Relaxed point defects in CdZn3Sn4N8 (C2)

Each is one defect in a periodic cell, named by the atoms that it adds and removes. Nearby atoms may have rearranged, and its site needn't be the most stable one. Unless it was free, the lattice is the bulk crystal's, which may come from another functional.

One N vacancy (Cd4N31Sn16Zn12, charge -1), relaxed in r2SCAN+rVV10:
63
Lattice="0 9.6084 0 -10.713 0 0.0006 -4.2975 4.8042 8.5902" pbc="T T T"
Cd -5.429 7.167 0.022
Cd -10.702 9.59 0.042
N -7.057 3.747 0.524
N -1.703 1.317 0.6
N -1.612 6.103 0.579
N -7.11 8.498 0.64
Sn -8.529 2.42 1.1
Sn -3.141 4.817 1.121
Sn -8.755 7.184 1.065
Sn -3.211 9.603 1.099
N -4.843 1.104 1.702
N -10.162 3.552 1.681
N -4.787 5.901 1.742
N -10.25 8.429 1.872
Zn -6.481 4.831 2.138
Zn -11.778 2.423 2.183
Zn -11.8 7.212 2.221
Zn -6.47 9.581 2.197
N -2.66 3.585 2.726
N -2.683 8.394 2.7
N -8.009 10.825 2.73
N -8.013 6.031 2.751
Sn -4.303 2.399 3.211
Sn -9.59 4.784 3.246
Sn -4.275 7.194 3.264
Sn -9.628 9.661 3.338
N -5.938 3.588 3.719
N -11.269 5.905 3.724
N -5.911 8.38 3.756
N -11.292 10.849 3.768
Zn -12.857 4.78 4.311
Zn -7.498 7.207 4.298
Zn -12.837 9.586 4.272
Zn -7.5 12.008 4.303
N -3.739 5.952 4.847
N -3.738 10.781 4.808
N -9.079 3.57 4.868
N -9.06 8.383 4.887
Sn -5.398 4.798 5.319
Sn -10.691 7.145 5.294
Sn -5.376 9.602 5.34
Sn -10.725 12.007 5.381
N -12.316 8.274 5.731
N -12.357 3.576 5.934
N -6.979 6.009 5.909
N -6.998 10.796 5.881
Zn -3.246 12.072 6.25
Zn -8.552 4.796 6.414
Zn -13.897 7.194 6.375
Zn -8.592 9.601 6.447
N -10.184 5.884 6.86
N -4.786 8.359 6.882
N -10.251 10.676 6.876
N -4.837 13.117 6.856
Sn -12.043 9.612 7.357
Sn -11.808 4.796 7.536
Sn -6.403 7.23 7.496
Sn -6.457 11.992 7.493
N -13.319 6.122 8.002
N -7.913 8.533 8.023
N -7.974 13.292 8.009
Cd -14.743 9.778 8.526
Cd -9.659 7.251 8.555

One Cd vacancy (Cd3N32Sn16Zn12, charge -1, atomic moments summing to 0.7 μB), relaxed in r2SCAN+rVV10:
63
Lattice="0 9.6084 0 -10.713 0 0.0006 -4.2975 4.8042 8.5902" pbc="T T T"
Cd -5.343 2.384 0.001
N -1.657 1.321 0.599
N -7.072 3.689 0.597
N -1.703 6.119 0.596
N -7.066 8.527 0.578
Sn -8.604 2.36 1.102
Sn -3.2 4.79 1.097
Sn -8.615 7.253 1.093
Sn -3.121 9.628 1.101
N -4.804 1.089 1.739
N -10.182 3.522 1.746
N -4.826 5.909 1.725
N -10.214 8.33 1.713
Zn -11.797 2.372 2.17
Zn -6.461 4.796 2.187
Zn -11.793 7.237 2.171
Zn -6.45 9.609 2.178
N -2.657 3.596 2.718
N -8.017 6.008 2.692
N -2.668 8.396 2.723
N -8.026 10.798 2.722
Sn -4.276 2.394 3.249
Sn -4.285 7.203 3.246
Sn -9.661 9.588 3.203
Sn -9.623 4.811 3.257
N -5.917 3.585 3.742
N -11.282 5.982 3.735
N -5.933 8.382 3.736
N -11.286 10.782 3.749
Zn -2.145 4.802 4.283
Zn -7.514 7.2 4.287
Zn -2.15 9.6 4.293
Zn -7.499 12.006 4.29
N -9.077 3.58 4.849
N -3.722 5.988 4.833
N -9.082 8.399 4.846
N -3.727 10.779 4.848
Sn -10.72 7.203 5.323
Sn -5.388 9.609 5.328
Sn -10.723 12.002 5.326
Sn -5.357 4.805 5.356
N -12.343 3.587 5.853
N -6.986 6.001 5.865
N -12.343 8.397 5.872
N -6.983 10.827 5.889
Zn -8.559 4.806 6.405
Zn -3.218 7.193 6.398
Zn -8.547 9.612 6.397
Zn -13.914 12.018 6.409
N -10.203 5.904 6.849
N -4.832 8.326 6.842
N -4.793 13.107 6.822
N -10.184 10.718 6.858
Sn -11.858 4.797 7.472
Sn -6.409 7.159 7.507
Sn -11.803 9.599 7.49
Sn -6.405 12.056 7.504
N -13.304 6.155 7.955
N -7.939 8.512 7.98
N -13.303 10.917 7.994
N -7.943 13.336 8.007
Cd -4.299 9.606 8.589
Cd -9.65 12.029 8.589

One Sn vacancy (Cd4N32Sn15Zn12, charge -2, atomic moments summing to 1.4 μB), loosely relaxed in r2SCAN+rVV10:
63
Lattice="0 9.6084 0 -10.713 0 0.0006 -4.2975 4.8042 8.5902" pbc="T T T"
Cd -5.378 2.434 0.012
Cd -10.698 4.816 0.015
Cd -10.681 9.585 0.003
N -1.675 1.306 0.612
N -7.087 3.728 0.601
N -1.713 6.126 0.588
N -7.048 8.55 0.585
Sn -8.565 2.412 1.128
Sn -3.235 4.82 1.098
Sn -8.531 7.21 1.106
Sn -3.197 9.615 1.13
N -4.851 5.953 1.694
N -4.814 1.13 1.751
N -10.192 3.526 1.765
N -10.154 8.314 1.76
Zn -11.807 2.431 2.235
Zn -6.451 4.806 2.181
Zn -11.803 7.218 2.183
Zn -6.452 9.619 2.181
N -2.676 3.621 2.703
N -8.022 5.994 2.721
N -2.681 8.385 2.72
N -8.02 10.806 2.742
Sn -4.31 7.199 3.239
Sn -4.251 2.398 3.284
Sn -9.663 4.805 3.283
Sn -9.612 9.603 3.311
N -11.406 10.605 3.527
N -5.9 3.58 3.743
N -11.294 5.998 3.735
N -5.941 8.394 3.737
Zn -12.848 4.791 4.305
Zn -7.497 7.182 4.294
Zn -12.88 9.576 4.334
Zn -7.49 11.982 4.315
N -8.8 3.747 4.826
N -3.748 6.011 4.833
N -9.068 8.337 4.853
N -3.733 10.769 4.867
Sn -5.345 4.792 5.346
Sn -10.744 7.199 5.347
Sn -5.369 9.588 5.339
N -12.502 3.691 5.862
N -6.957 6.008 5.886
N -12.361 8.38 5.886
N -6.972 10.777 5.881
Zn -8.561 4.833 6.438
Zn -13.907 7.187 6.416
Zn -8.581 9.605 6.398
Zn -13.846 12.012 6.401
N -10.139 10.669 6.78
N -10.191 5.932 6.876
N -4.815 8.318 6.871
N -4.842 13.098 6.866
Sn -11.832 4.757 7.408
Sn -11.726 9.669 7.43
Sn -6.426 7.196 7.502
Sn -6.476 12.014 7.475
N -13.301 6.133 8.035
N -7.925 8.499 8.006
N -13.302 10.912 8.015
N -7.95 13.351 8.025
Cd -9.712 12 8.401

One Sn vacancy (Cd4N32Sn15Zn12, charge -3, atomic moments summing to 0.7 μB), loosely relaxed in r2SCAN+rVV10:
63
Lattice="0 9.6084 0 -10.713 0 0.0006 -4.2975 4.8042 8.5902" pbc="T T T"
Cd -5.374 2.424 0.011
Cd -10.702 4.82 0.02
Cd -10.689 9.587 0.005
N -1.679 1.323 0.59
N -7.083 3.718 0.6
N -1.721 6.131 0.581
N -7.052 8.553 0.585
Sn -8.568 2.41 1.132
Sn -3.231 4.814 1.092
Sn -8.533 7.203 1.109
Sn -3.173 9.618 1.137
N -4.845 5.942 1.708
N -10.15 8.304 1.744
N -4.799 1.126 1.753
N -10.187 3.536 1.756
Zn -6.454 4.799 2.181
Zn -11.791 7.214 2.187
Zn -6.455 9.623 2.181
Zn -11.784 2.408 2.255
N -2.658 3.624 2.695
N -8.018 5.988 2.711
N -2.676 8.377 2.725
N -8.021 10.796 2.732
Sn -4.302 7.201 3.241
Sn -4.229 2.4 3.281
Sn -9.638 4.76 3.329
Sn -9.673 9.643 3.305
N -11.383 10.655 3.568
N -5.884 3.568 3.728
N -11.281 5.989 3.733
N -5.936 8.395 3.734
Zn -12.838 4.787 4.315
Zn -7.508 7.185 4.277
Zn -12.823 9.611 4.326
Zn -7.514 11.996 4.301
N -8.838 3.693 4.845
N -3.759 6.008 4.836
N -9.073 8.349 4.831
N -3.723 10.768 4.864
Sn -5.365 4.787 5.333
Sn -10.735 7.203 5.334
Sn -5.364 9.599 5.33
N -12.533 3.71 5.885
N -6.965 6.015 5.871
N -12.358 8.38 5.884
N -6.975 10.774 5.868
Zn -8.573 4.809 6.408
Zn -13.908 7.188 6.412
Zn -8.583 9.601 6.378
Zn -13.861 12.023 6.401
N -10.192 5.935 6.872
N -4.817 8.328 6.864
N -10.114 10.642 6.87
N -4.87 13.102 6.862
Sn -11.836 4.764 7.412
Sn -11.734 9.662 7.436
Sn -6.43 7.199 7.483
Sn -6.498 12.011 7.465
N -13.31 6.139 8.033
N -7.928 8.501 7.994
N -13.305 10.912 8.006
N -7.953 13.36 8.03
Cd -9.703 12.016 8.446

One Sn vacancy (Cd4N32Sn15Zn12, charge -1, atomic moments summing to 2.1 μB), loosely relaxed in r2SCAN+rVV10:
63
Lattice="0 9.6084 0 -10.713 0 0.0006 -4.2975 4.8042 8.5902" pbc="T T T"
Cd -5.364 2.418 0.011
Cd -10.709 4.811 0.02
Cd -10.698 9.594 0.013
N -1.679 1.325 0.604
N -7.076 3.729 0.577
N -1.708 6.131 0.584
N -7.053 8.534 0.595
Sn -8.557 2.405 1.119
Sn -3.215 4.814 1.101
Sn -8.549 7.206 1.123
Sn -3.178 9.613 1.126
N -4.805 1.118 1.744
N -10.178 3.516 1.748
N -4.84 5.936 1.699
N -10.161 8.32 1.759
Zn -11.788 2.411 2.25
Zn -6.454 4.802 2.174
Zn -11.796 7.212 2.187
Zn -6.446 9.615 2.188
N -2.663 3.612 2.7
N -8.02 5.987 2.717
N -2.669 8.385 2.722
N -8.012 10.8 2.722
Sn -4.292 7.197 3.235
Sn -4.252 2.4 3.267
Sn -9.647 4.778 3.286
Sn -9.636 9.632 3.304
N -11.382 10.652 3.595
N -5.903 3.577 3.725
N -11.283 5.982 3.736
N -5.927 8.381 3.734
Zn -2.143 4.807 4.277
Zn -7.501 7.188 4.28
Zn -12.86 9.596 4.317
Zn -7.497 11.986 4.293
N -8.826 3.711 4.832
N -3.744 5.996 4.836
N -9.07 8.353 4.841
N -3.734 10.77 4.853
Sn -5.376 4.8 5.321
Sn -10.732 7.204 5.327
Sn -5.369 9.588 5.331
N -12.594 3.745 5.905
N -6.972 6.015 5.876
N -12.36 8.378 5.871
N -6.971 10.786 5.867
Zn -8.558 4.82 6.418
Zn -3.204 7.194 6.405
Zn -8.547 9.591 6.37
Zn -13.91 11.991 6.397
N -10.184 5.928 6.86
N -4.818 8.323 6.866
N -10.105 10.603 6.935
N -4.843 13.124 6.851
Sn -11.809 9.633 7.437
Sn -11.799 4.8 7.474
Sn -6.432 7.201 7.49
Sn -6.465 12.012 7.467
N -13.307 6.128 8.012
N -7.935 8.514 7.997
N -13.314 10.929 8.007
N -7.934 13.354 8.013
Cd -9.673 12.039 8.491

One interstitial N atom (Cd4N33Sn16Zn12, charge +1, atomic moments summing to 1.5 μB), loosely relaxed in r2SCAN+rVV10:
65
Lattice="0 9.6084 0 -10.713 0 0.0006 -4.2975 4.8042 8.5902" pbc="T T T"
Cd -0.024 4.805 0.021
Cd -5.38 7.213 0.006
Cd -5.372 2.461 0.068
N -1.736 6.132 0.498
N -1.727 1.344 0.586
N -7.112 3.749 0.584
N -7.096 8.521 0.575
Sn -8.576 2.378 1.079
Sn -3.194 4.806 1.111
Sn -8.589 7.213 1.111
Sn -3.262 9.662 1.082
N -4.899 1.107 1.736
N -4.796 5.933 1.73
N -10.21 8.322 1.745
N -10.177 3.519 1.759
Zn -1.238 7.406 1.931
Zn -1.117 2.409 2.203
Zn -6.393 4.81 2.151
Zn -6.496 9.581 2.182
N -2.739 3.529 2.694
N -7.936 6.035 2.703
N -2.729 8.478 2.698
N -8.053 10.793 2.694
Sn -9.357 4.669 3.246
Sn -4.35 2.361 3.264
Sn -4.291 7.219 3.257
Sn -9.665 9.617 3.258
N -12.005 5.944 3.354
N -5.976 3.579 3.723
N -5.932 8.395 3.737
N -11.301 10.795 3.74
N -10.839 5.998 3.941
Zn -7.498 7.242 4.294
Zn -2.161 9.622 4.282
Zn -7.495 11.939 4.276
Zn -2.459 4.625 4.352
N -9.04 3.528 4.908
N -3.828 5.988 4.87
N -9.04 8.447 4.86
N -3.742 10.785 4.859
Sn -5.473 4.815 5.32
Sn -5.376 9.592 5.338
Sn -10.75 12.017 5.321
Sn -10.621 7.348 5.543
N -6.99 10.79 5.844
N -12.365 3.606 5.864
N -7.058 6.029 5.871
N -12.359 8.412 5.869
Zn -8.585 4.815 6.426
Zn -3.223 7.203 6.385
Zn -8.557 9.669 6.421
Zn -3.252 12.023 6.398
N -4.872 13.15 6.829
N -10.182 5.927 6.933
N -4.836 8.319 6.866
N -10.225 10.735 6.851
Sn -6.498 12.029 7.417
Sn -11.832 4.81 7.473
Sn -6.478 7.227 7.471
Sn -11.863 9.653 7.484
N -13.338 6.12 7.974
N -7.977 8.547 7.995
N -13.364 10.954 8
N -7.982 13.337 7.999
Cd -4.335 4.82 8.57

One interstitial N atom (Cd4N33Sn16Zn12, charge +3), loosely relaxed in r2SCAN+rVV10:
65
Lattice="0 9.6084 0 -10.713 0 0.0006 -4.2975 4.8042 8.5902" pbc="T T T"
Cd -0.021 4.776 0.005
Cd -5.364 2.427 0.063
N -1.726 6.106 0.515
N -1.72 1.328 0.575
N -7.099 3.726 0.575
N -7.082 8.514 0.568
Sn -8.553 2.329 1.032
Sn -3.211 4.784 1.084
Sn -8.586 7.215 1.088
Sn -3.254 9.649 1.068
N -4.887 1.089 1.723
N -10.161 3.473 1.73
N -4.801 5.921 1.708
N -10.197 8.316 1.731
Zn -1.243 7.505 1.79
Zn -6.363 4.787 2.13
Zn -1.108 2.379 2.183
Zn -6.484 9.564 2.179
N -2.711 3.537 2.687
N -7.949 6.031 2.693
N -2.709 8.444 2.697
N -8.042 10.782 2.681
Sn -4.342 2.341 3.247
Sn -9.203 4.529 3.172
Sn -4.298 7.203 3.235
Sn -9.664 9.619 3.23
N -11.995 5.945 3.357
N -5.97 3.566 3.708
N -5.924 8.38 3.725
N -11.3 10.777 3.723
N -10.958 5.972 3.858
Zn -7.474 7.217 4.283
Zn -2.158 9.617 4.273
Zn -7.465 11.899 4.264
Zn -2.56 4.499 4.407
N -3.792 5.973 4.845
N -9.025 8.426 4.821
N -3.738 10.768 4.841
N -9.047 3.515 4.906
Sn -5.468 4.802 5.309
Sn -5.363 9.567 5.327
Sn -10.753 11.976 5.311
Sn -10.578 7.467 5.67
N -6.984 10.767 5.835
N -12.351 3.57 5.855
N -7.042 6.016 5.858
N -12.364 8.425 5.879
Zn -8.557 4.805 6.411
Zn -3.219 7.191 6.368
Zn -8.538 9.667 6.423
Zn -3.263 11.983 6.391
N -10.213 10.704 6.839
N -4.865 13.126 6.81
N -10.187 5.894 6.86
N -4.824 8.301 6.854
Sn -6.491 12.008 7.408
Sn -11.831 4.772 7.455
Sn -6.461 7.212 7.459
Sn -11.872 9.672 7.508
N -13.324 6.092 7.934
N -7.978 8.516 7.976
N -13.379 10.948 8.002
N -7.971 13.322 7.984
Cd -4.328 4.822 8.532
Cd -9.67 12.012 8.575

One interstitial N atom (Cd4N33Sn16Zn12, charge -1), loosely relaxed in r2SCAN+rVV10:
65
Lattice="0 9.6084 0 -10.713 0 0.0006 -4.2975 4.8042 8.5902" pbc="T T T"
Cd -5.344 2.422 0.042
Cd -10.738 9.605 0.089
N -1.706 1.393 0.602
N -7.067 3.733 0.57
N -1.716 6.155 0.574
N -7.046 8.573 0.606
Sn -8.582 2.449 1.14
Sn -3.274 4.896 1.056
Sn -8.484 7.156 1.074
Sn -3.164 9.632 1.151
N -10.173 3.614 1.716
N -4.926 5.95 1.674
N -10.115 8.202 1.697
N -4.775 1.148 1.773
Zn -1.181 2.674 2.057
Zn -6.45 4.756 2.197
Zn -11.808 7.214 2.194
Zn -6.41 9.655 2.193
N -2.742 3.772 2.684
N -7.98 5.984 2.72
N -2.753 8.302 2.681
N -7.981 10.853 2.727
Sn -4.38 7.178 3.231
Sn -9.485 9.476 3.214
Sn -4.197 2.421 3.297
Sn -9.626 4.851 3.27
N -11.368 10.108 3.57
N -5.975 8.404 3.74
N -5.89 3.572 3.757
N -11.28 6.011 3.759
N -11.73 11.41 3.807
Zn -7.501 2.44 4.307
Zn -2.172 4.881 4.31
Zn -7.477 7.155 4.31
Zn -2.319 9.367 4.339
N -3.774 6.024 4.847
N -9.035 3.669 4.875
N -9.02 8.317 4.881
N -3.736 10.752 4.877
Sn -10.717 7.216 5.349
Sn -5.418 9.628 5.325
Sn -5.368 4.798 5.35
Sn -10.752 12.215 5.402
N -6.966 6.003 5.894
N -12.364 8.331 5.929
N -7.012 10.843 5.875
N -12.404 3.749 5.953
Zn -8.546 4.865 6.439
Zn -3.262 7.201 6.426
Zn -8.571 9.641 6.361
Zn -13.892 12.035 6.376
N -10.192 10.765 6.781
N -10.192 5.95 6.894
N -4.859 8.357 6.854
N -4.81 13.143 6.88
Sn -11.782 9.615 7.436
Sn -11.852 4.905 7.547
Sn -6.473 7.242 7.476
Sn -6.453 12.05 7.472
N -13.268 10.93 7.948
N -7.981 8.563 7.973
N -7.932 13.383 8.019
N -13.384 6.172 8.059
Cd -4.296 9.683 8.548
Cd -9.657 12.076 8.531

One interstitial N atom (Cd4N33Sn16Zn12, charge -3), loosely relaxed in r2SCAN+rVV10:
65
Lattice="0 9.6084 0 -10.713 0 0.0006 -4.2975 4.8042 8.5902" pbc="T T T"
Cd -5.357 2.308 0.007
Cd -5.33 7.168 0.015
N -1.761 1.537 0.571
N -7.04 3.701 0.572
N -1.732 5.85 0.589
N -1.478 8.409 0.612
N -7.007 8.543 0.572
Sn -8.532 2.396 1.135
Sn -3.251 4.687 1.134
Sn -8.483 7.215 1.137
Sn -3.075 9.53 1.057
N -4.757 1.06 1.731
N -10.152 3.506 1.733
N -4.836 5.889 1.766
N -9.977 8.307 1.874
Zn -1.135 7.238 2.111
Zn -1.099 2.428 2.192
Zn -6.447 4.763 2.181
Zn -6.41 9.616 2.184
N -7.988 5.953 2.726
N -7.954 10.844 2.749
N -2.692 3.567 2.799
N -2.782 8.386 2.895
Sn -9.653 4.826 3.227
Sn -4.282 2.341 3.273
Sn -4.34 7.203 3.304
Sn -9.558 9.63 3.302
N -5.931 3.549 3.694
N -11.303 6.011 3.697
N -11.264 10.778 3.739
N -6.007 8.394 3.76
Zn -2.169 4.822 4.297
Zn -7.554 7.203 4.296
Zn -2.157 9.599 4.312
Zn -7.483 12.029 4.347
N -9.104 3.593 4.795
N -3.746 5.971 4.862
N -9.085 8.407 4.917
N -3.727 10.761 4.872
Sn -5.393 4.787 5.284
Sn -10.755 7.239 5.287
Sn -5.417 9.644 5.333
Sn -10.726 12.018 5.316
N -7.003 6.001 5.84
N -12.327 3.605 5.859
N -12.358 8.407 5.893
N -6.985 10.866 5.942
Zn -8.599 4.828 6.336
Zn -3.215 7.207 6.38
Zn -8.547 9.669 6.429
Zn -13.902 12.014 6.382
N -4.782 13.105 6.673
N -10.226 5.945 6.789
N -4.841 8.319 6.794
N -10.213 10.733 6.837
Sn -6.497 7.26 7.437
Sn -11.785 4.796 7.465
Sn -11.802 9.607 7.48
Sn -6.406 12.118 7.63
N -8.144 13.359 7.879
N -13.27 6.143 7.997
N -8.068 8.503 7.97
N -13.281 10.943 8.014
Cd -14.966 4.878 8.555
Cd -14.983 9.574 8.554

One interstitial N atom (Cd4N33Sn16Zn12, charge +2, atomic moments summing to 0.7 μB), loosely relaxed in r2SCAN+rVV10:
65
Lattice="0 9.6084 0 -10.713 0 0.0006 -4.2975 4.8042 8.5902" pbc="T T T"
Cd -0.031 4.797 0.021
Cd -5.373 7.212 0.008
Cd -5.371 2.444 0.054
N -1.726 6.142 0.536
N -1.727 1.351 0.592
N -7.099 3.747 0.584
N -7.087 8.524 0.573
Sn -8.558 2.366 1.071
Sn -3.205 4.815 1.117
Sn -8.588 7.226 1.107
Sn -3.258 9.662 1.081
N -4.895 1.104 1.728
N -10.173 3.499 1.742
N -4.805 5.936 1.735
N -10.2 8.34 1.743
Zn -1.229 7.498 1.862
Zn -1.111 2.404 2.209
Zn -6.385 4.806 2.154
Zn -6.488 9.571 2.182
N -2.729 3.54 2.706
N -7.957 6.042 2.706
N -2.712 8.467 2.704
N -8.035 10.796 2.698
Sn -9.303 4.608 3.213
Sn -4.356 2.354 3.262
Sn -4.286 7.212 3.257
Sn -9.658 9.636 3.254
N -11.982 5.935 3.359
N -5.975 3.579 3.728
N -5.931 8.384 3.738
N -11.3 10.793 3.738
N -10.922 5.997 3.892
Zn -7.5 7.24 4.301
Zn -2.159 9.634 4.28
Zn -7.49 11.933 4.286
Zn -2.532 4.542 4.4
N -9.045 8.445 4.844
N -9.056 3.529 4.911
N -3.8 5.981 4.872
N -3.744 10.783 4.855
Sn -5.473 4.811 5.329
Sn -5.377 9.59 5.333
Sn -10.755 11.996 5.323
Sn -10.626 7.417 5.59
N -12.366 3.588 5.869
N -7.05 6.029 5.872
N -12.378 8.436 5.879
N -6.99 10.791 5.859
Zn -8.576 4.814 6.42
Zn -3.224 7.212 6.392
Zn -8.561 9.673 6.419
Zn -3.271 12.003 6.41
N -4.867 13.15 6.839
N -10.197 5.915 6.878
N -4.838 8.321 6.864
N -10.221 10.733 6.859
Sn -6.495 12.036 7.426
Sn -11.838 4.802 7.47
Sn -6.477 7.227 7.471
Sn -11.866 9.669 7.499
N -13.328 6.123 7.966
N -7.977 8.551 7.998
N -13.375 10.955 8.012
N -7.983 13.341 7.998
Cd -4.332 4.843 8.555

One interstitial N atom (Cd4N33Sn16Zn12, charge -2, atomic moments summing to 0.8 μB), relaxed in r2SCAN+rVV10:
65
Lattice="0 9.6084 0 -10.713 0 0.0006 -4.2975 4.8042 8.5902" pbc="T T T"
Cd -5.362 2.325 0.002
Cd -5.349 7.162 0.01
N -1.73 1.484 0.56
N -7.043 3.707 0.573
N -1.74 5.883 0.586
N -1.499 8.385 0.625
N -7.013 8.545 0.573
Sn -3.115 9.545 1.046
Sn -8.534 2.401 1.13
Sn -3.253 4.701 1.134
Sn -8.48 7.214 1.139
N -4.767 1.077 1.731
N -10.16 3.508 1.727
N -4.839 5.889 1.762
N -9.982 8.33 1.85
Zn -1.12 7.226 2.133
Zn -1.093 2.412 2.185
Zn -6.448 4.763 2.19
Zn -6.413 9.618 2.181
N -7.99 5.957 2.729
N -7.955 10.846 2.744
N -2.682 3.563 2.78
N -2.778 8.398 2.86
Sn -9.649 4.819 3.228
Sn -4.277 2.347 3.273
Sn -4.335 7.2 3.292
Sn -9.552 9.633 3.307
N -5.919 3.556 3.713
N -11.296 6.009 3.703
N -11.263 10.774 3.733
N -5.991 8.395 3.755
Zn -2.161 4.817 4.289
Zn -7.542 7.202 4.296
Zn -2.157 9.602 4.303
Zn -7.484 12.031 4.34
N -9.104 3.587 4.798
N -3.74 5.972 4.855
N -9.077 8.401 4.913
N -3.725 10.773 4.878
Sn -5.386 4.793 5.3
Sn -10.752 7.24 5.294
Sn -5.409 9.642 5.33
Sn -10.73 12.014 5.312
N -7.002 5.997 5.846
N -12.333 3.605 5.858
N -12.361 8.408 5.885
N -6.983 10.855 5.928
Zn -8.604 4.824 6.337
Zn -3.214 7.206 6.378
Zn -8.547 9.662 6.429
Zn -13.906 12.022 6.399
N -4.787 13.125 6.735
N -10.225 5.947 6.797
N -4.838 8.324 6.801
N -10.215 10.724 6.832
Sn -6.484 7.248 7.436
Sn -11.789 4.8 7.464
Sn -11.81 9.606 7.477
Sn -6.439 12.102 7.602
N -8.152 13.349 7.886
N -13.277 6.143 7.996
N -8.041 8.503 7.976
N -13.285 10.945 8.019
Cd -14.948 4.858 8.589
Cd -14.988 9.582 8.558

One interstitial Sn atom (Cd4N32Sn17Zn12, charge +4), loosely relaxed in r2SCAN+rVV10:
65
Lattice="0 9.6084 0 -10.713 0 0.0006 -4.2975 4.8042 8.5902" pbc="T T T"
Cd -0.175 9.606 0.341
N -1.779 1.377 0.539
N -7.067 3.707 0.48
N -1.652 6.15 0.522
N -6.972 8.482 0.578
Sn -3.176 4.84 0.968
Sn -8.514 7.198 1.035
Sn -3.248 9.605 1.04
Sn -8.541 2.405 1.059
N -4.851 1.11 1.645
N -10.163 3.52 1.669
N -4.774 5.892 1.716
N -10.116 8.257 1.769
Zn -6.438 4.807 2.033
Zn -11.758 2.392 2.114
Zn -1.09 7.229 2.112
Zn -6.442 9.602 2.168
N -2.659 3.581 2.608
N -7.961 6.011 2.642
N -2.647 8.404 2.649
N -8.008 10.784 2.633
Sn -4.311 2.35 3.166
Sn -9.518 4.782 3.168
Sn -4.283 7.249 3.178
Sn -9.594 9.613 3.242
N -5.981 3.516 3.544
N -11.2 5.999 3.673
N -5.909 8.383 3.699
N -11.261 10.805 3.67
Sn -2.074 4.798 4.141
Zn -7.507 7.242 4.2
Zn -2.116 9.621 4.193
Zn -7.526 11.956 4.21
N -3.709 10.773 4.747
N -9.059 3.586 4.79
N -3.741 5.899 4.811
N -9.032 8.411 4.81
Sn -5.619 4.758 5.093
Sn -10.652 7.258 5.3
Sn -5.368 9.617 5.27
Sn -10.666 11.984 5.267
N -7.026 6.04 5.77
N -12.279 8.442 5.768
N -6.949 10.843 5.806
N -12.335 3.666 5.852
Zn -8.528 4.796 6.328
Zn -8.515 9.647 6.335
Zn -3.22 11.875 6.314
Zn -13.839 7.451 6.386
Zn -3.437 4.923 6.667
N -4.828 13.192 6.686
N -10.078 5.967 6.785
N -4.813 8.33 6.787
N -10.152 10.743 6.8
Sn -6.434 7.21 7.379
Sn -11.775 9.636 7.401
Sn -6.426 12.03 7.416
Sn -11.554 4.828 7.539
N -13.228 6.083 7.904
N -7.912 8.545 7.901
N -13.284 10.944 7.92
N -7.924 13.338 7.916
Cd -9.603 7.278 8.543
Cd -4.269 9.621 8.533
Cd -9.577 11.973 8.546

One interstitial Sn atom (Cd4N32Sn17Zn12, charge +2), loosely relaxed in r2SCAN+rVV10:
65
Lattice="0 9.6084 0 -10.713 0 0.0006 -4.2975 4.8042 8.5902" pbc="T T T"
Cd -5.36 2.331 0.025
Cd -5.358 7.153 0.004
Sn -0.488 8.767 0.292
N -2.105 1.717 0.6
N -6.95 3.774 0.622
N -1.737 6.099 0.575
N -7.039 8.494 0.606
Sn -3.241 4.754 1.13
Sn -8.399 7.059 1.121
Sn -3.202 9.587 1.086
Sn -8.344 2.44 1.226
N -10.149 3.44 1.693
N -4.837 1.055 1.763
N -4.82 5.909 1.756
N -10.033 8.098 1.823
Zn -6.43 9.54 2.213
Zn -1.188 2.479 2.34
Zn -6.374 4.775 2.276
Zn -1.2 7.046 2.322
N -2.688 8.361 2.73
N -2.73 3.633 2.8
N -7.988 5.885 2.751
N -7.977 10.742 2.754
Sn -9.643 4.747 3.249
Sn -4.293 2.349 3.279
Sn -4.3 7.166 3.28
Sn -9.61 9.571 3.255
N -11.283 10.742 3.691
N -5.917 3.533 3.809
N -11.296 5.889 3.784
N -5.951 8.319 3.756
Zn -7.527 7.147 4.255
Zn -2.139 9.569 4.263
Zn -7.511 11.987 4.302
Zn -2.194 4.78 4.365
N -9.11 3.517 4.82
N -9.091 8.331 4.827
N -3.715 10.718 4.845
N -3.759 5.956 4.896
Sn -10.716 7.147 5.338
Sn -5.365 9.558 5.301
Sn -10.77 11.984 5.298
Sn -5.385 4.765 5.393
N -7.056 5.931 5.837
N -12.298 8.399 5.834
N -7.027 10.704 5.792
N -12.379 3.555 5.884
Zn -3.131 7.255 6.255
Zn -8.673 9.644 6.308
Zn -8.618 4.733 6.366
Zn -13.876 11.905 6.379
N -10.235 10.744 6.826
N -10.2 5.87 6.867
N -4.915 8.264 6.876
N -4.837 12.941 6.861
Sn -6.784 7.337 7.304
Sn -6.626 11.865 7.404
Sn -11.81 4.734 7.489
Sn -11.779 9.559 7.468
N -13.118 6.249 8.005
N -8.159 8.671 7.959
N -13.283 10.867 8.005
N -7.997 13.295 7.961
Cd -4.387 6.565 8.546
Cd -4.31 9.645 8.581
